Relaxed surfaces of Lu3Pr3CrTeSb (P-6)

Miller indices refer to the conventional cell with roughly a = 8.3 Å, c = 4.5 Å. A slab's termination, or an adsorbate's site, needn't be the most stable one. Unless it was free, the lattice is the bulk crystal's, which may come from another functional.

A (11-20) slab (6 Cr, 18 Lu, 18 Pr, 6 Sb and 6 Te atoms), relaxed in r2SCAN with the first 18 atoms held:
54
Lattice="8.8844 0 0 0 14.2823 0 0 0 26.7002" pbc="T T F"
Lu 2.221 1.652 11.903
Lu 6.663 1.652 11.903
Lu 2.221 12.611 11.936
Lu 6.663 12.611 11.936
Cr 0 0 12.879
Cr 4.442 0 12.879
Te 2.221 4.761 12.879
Te 6.663 4.761 12.879
Sb 2.221 9.522 12.879
Sb 6.663 9.522 12.879
Pr 0 7.173 13.708
Pr 4.442 7.173 13.708
Pr 0 11.414 14.498
Pr 4.442 11.414 14.498
Pr 0 2.837 14.553
Pr 4.442 2.837 14.553
Lu 2.221 0.019 14.797
Lu 6.663 0.019 14.797
Lu 2.221 5.358 7.86
Lu 6.663 5.358 7.86
Lu 2.221 8.897 7.864
Lu 6.663 8.897 7.864
Cr 0 7.168 8.844
Cr 4.442 7.168 8.844
Te 2.221 11.894 8.843
Te 6.663 11.894 8.843
Sb 2.221 2.429 8.89
Sb 6.663 2.429 8.89
Pr 0 0.072 9.506
Pr 4.442 0.072 9.506
Pr 0 4.251 10.414
Pr 4.442 4.251 10.414
Pr 0 10.016 10.458
Pr 4.442 10.016 10.458
Lu 2.221 7.164 10.677
Lu 6.663 7.164 10.677
Lu 2.221 5.445 16.096
Lu 6.663 5.445 16.096
Lu 2.221 8.804 16.057
Lu 6.663 8.804 16.057
Sb 2.221 2.315 17.027
Sb 6.663 2.315 17.027
Cr 0 7.125 17.048
Cr 4.442 7.125 17.048
Te 2.221 11.951 16.973
Te 6.663 11.951 16.973
Pr 0 0.046 17.557
Pr 4.442 0.046 17.557
Pr 0 4.221 18.509
Pr 4.442 4.221 18.509
Pr 0 9.984 18.512
Pr 4.442 9.984 18.512
Lu 2.221 7.152 18.959
Lu 6.663 7.152 18.959

A (10-10) slab (4 Cr, 12 Lu, 12 Pr, 4 Sb and 4 Te atoms), relaxed in r2SCAN with the first 12 atoms held:
36
Lattice="8.2459 0 0 0 8.8844 0 0 0 28.4061" pbc="T T F"
Lu 3.147 2.221 12.3
Lu 3.147 6.663 12.3
Sb 0 2.221 13.029
Sb 0 6.663 13.029
Pr 5.797 0 13.485
Pr 5.797 4.442 13.485
Pr 1.619 0 14.921
Pr 1.619 4.442 14.921
Te 4.123 2.221 15.409
Te 4.123 6.663 15.409
Lu 7.303 2.221 16.118
Lu 7.303 6.663 16.118
Pr 5.842 0 7.948
Pr 5.842 4.442 7.948
Te 0.015 2.221 8.375
Te 0.015 6.663 8.375
Lu 3.113 2.221 8.939
Lu 3.113 6.663 8.939
Cr 4.122 0 10.611
Lu 6.031 2.221 10.646
Cr 4.122 4.442 10.611
Lu 6.031 6.663 10.646
Pr 0.809 0 10.7
Pr 0.809 4.442 10.7
Pr 4.949 0 17.788
Lu 1.9 2.221 17.816
Pr 4.949 4.442 17.788
Lu 1.9 6.663 17.816
Cr 0.004 0 17.856
Cr 0.004 4.442 17.856
Lu 7.204 2.221 19.526
Lu 7.204 6.663 19.526
Sb 4.125 2.221 20.014
Sb 4.125 6.663 20.014
Pr 1.894 0 20.539
Pr 1.894 4.442 20.539

A (21-30) slab (8 Cr, 24 Lu, 24 Pr, 8 Sb and 8 Te atoms), relaxed in r2SCAN with the first 24 atoms held:
72
Lattice="8.8844 0 0 0 21.8166 0 0 0 27.0599" pbc="T T F"
Cr 0 1.558 11.749
Cr 4.442 1.558 11.749
Sb 2.221 18.7 12.649
Sb 6.663 18.7 12.649
Pr 0 4.66 12.858
Pr 4.442 4.66 12.858
Lu 2.221 10.788 13.178
Lu 6.663 10.788 13.178
Te 2.221 14.025 13.549
Te 6.663 14.025 13.549
Lu 2.221 1.94 13.63
Lu 6.663 1.94 13.63
Lu 2.221 7.531 13.839
Lu 6.663 7.531 13.839
Pr 0 16.55 13.907
Pr 4.442 16.55 13.907
Pr 0 20.864 13.882
Pr 4.442 20.864 13.882
Cr 0 9.35 14.449
Cr 4.442 9.35 14.449
Sb 2.221 4.675 15.348
Sb 6.663 4.675 15.348
Pr 0 12.452 15.557
Pr 4.442 12.452 15.557
Lu 2.221 17.069 7.844
Lu 6.663 17.069 7.844
Te 2.221 20.183 8.232
Te 6.663 20.183 8.232
Lu 2.221 13.634 8.504
Lu 6.663 13.634 8.504
Pr 0 0.801 8.666
Pr 4.442 0.801 8.666
Cr 0 15.576 9.144
Cr 4.442 15.576 9.144
Sb 2.221 10.963 10.064
Sb 6.663 10.963 10.064
Pr 0 18.687 10.183
Pr 4.442 18.687 10.183
Lu 2.221 3.073 10.474
Lu 6.663 3.073 10.474
Te 2.221 6.239 10.946
Te 6.663 6.239 10.946
Lu 2.221 15.938 10.935
Lu 6.663 15.938 10.935
Pr 0 8.778 11.088
Pr 4.442 8.778 11.088
Lu 2.221 21.55 11.124
Lu 6.663 21.55 11.124
Pr 0 13.032 11.225
Pr 4.442 13.032 11.225
Lu 2.221 18.643 15.903
Lu 6.663 18.643 15.903
Te 2.221 0.066 16.214
Te 6.663 0.066 16.214
Pr 0 2.518 16.284
Pr 4.442 2.518 16.284
Lu 2.221 9.76 16.42
Lu 6.663 9.76 16.42
Pr 0 6.789 16.458
Pr 4.442 6.789 16.458
Lu 2.221 15.371 16.542
Lu 6.663 15.371 16.542
Cr 0 17.187 17.208
Cr 4.442 17.187 17.208
Sb 2.221 12.535 17.92
Sb 6.663 12.535 17.92
Pr 0 20.256 18.112
Pr 4.442 20.256 18.112
Pr 0 14.474 19.115
Pr 4.442 14.474 19.115
Lu 2.221 17.565 19.071
Lu 6.663 17.565 19.071

A (12-30) slab (8 Cr, 24 Lu, 24 Pr, 8 Sb and 8 Te atoms), relaxed in r2SCAN with the first 24 atoms held:
72
Lattice="8.8844 0 0 0 21.8166 0 0 0 27.0792" pbc="T T F"
Cr 0 14.025 11.721
Cr 4.442 14.025 11.721
Te 2.221 18.7 12.62
Te 6.663 18.7 12.62
Pr 0 10.902 12.769
Pr 4.442 10.902 12.769
Lu 2.221 4.771 13.178
Lu 6.663 4.771 13.178
Sb 2.221 1.558 13.52
Sb 6.663 1.558 13.52
Lu 2.221 13.681 13.608
Lu 6.663 13.681 13.608
Lu 2.221 8.04 13.774
Lu 6.663 8.04 13.774
Pr 0 16.494 13.901
Pr 4.442 16.494 13.901
Pr 0 20.912 13.891
Pr 4.442 20.912 13.891
Cr 0 6.233 14.42
Cr 4.442 6.233 14.42
Te 2.221 10.908 15.32
Te 6.663 10.908 15.32
Pr 0 3.111 15.468
Pr 4.442 3.111 15.468
Lu 2.221 20.297 7.809
Lu 6.663 20.297 7.809
Sb 2.221 17.235 8.271
Sb 6.663 17.235 8.271
Lu 2.221 1.92 8.477
Lu 6.663 1.92 8.477
Pr 0 14.929 8.55
Pr 4.442 14.929 8.55
Cr 0 0.052 9.122
Cr 4.442 0.052 9.122
Te 2.221 4.665 9.999
Te 6.663 4.665 9.999
Pr 0 18.719 10.114
Pr 4.442 18.719 10.114
Lu 2.221 12.474 10.429
Lu 6.663 12.474 10.429
Lu 2.221 21.504 10.914
Lu 6.663 21.504 10.914
Sb 2.221 9.364 10.965
Sb 6.663 9.364 10.965
Pr 0 6.955 11.088
Pr 4.442 6.955 11.088
Lu 2.221 15.832 11.085
Lu 6.663 15.832 11.085
Pr 0 2.526 11.237
Pr 4.442 2.526 11.237
Lu 2.221 18.727 15.896
Lu 6.663 18.727 15.896
Sb 2.221 15.487 16.232
Sb 6.663 15.487 16.232
Pr 0 13.152 16.311
Pr 4.442 13.152 16.311
Lu 2.221 5.84 16.373
Lu 6.663 5.84 16.373
Lu 2.221 0.214 16.479
Lu 6.663 0.214 16.479
Pr 0 8.734 16.462
Pr 4.442 8.734 16.462
Cr 0 20.198 17.136
Cr 4.442 20.198 17.136
Te 2.221 3.069 17.914
Te 6.663 3.069 17.914
Pr 0 17.074 18.046
Pr 4.442 17.074 18.046
Lu 2.221 19.868 19.022
Lu 6.663 19.868 19.022
Pr 0 0.912 19.089
Pr 4.442 0.912 19.089
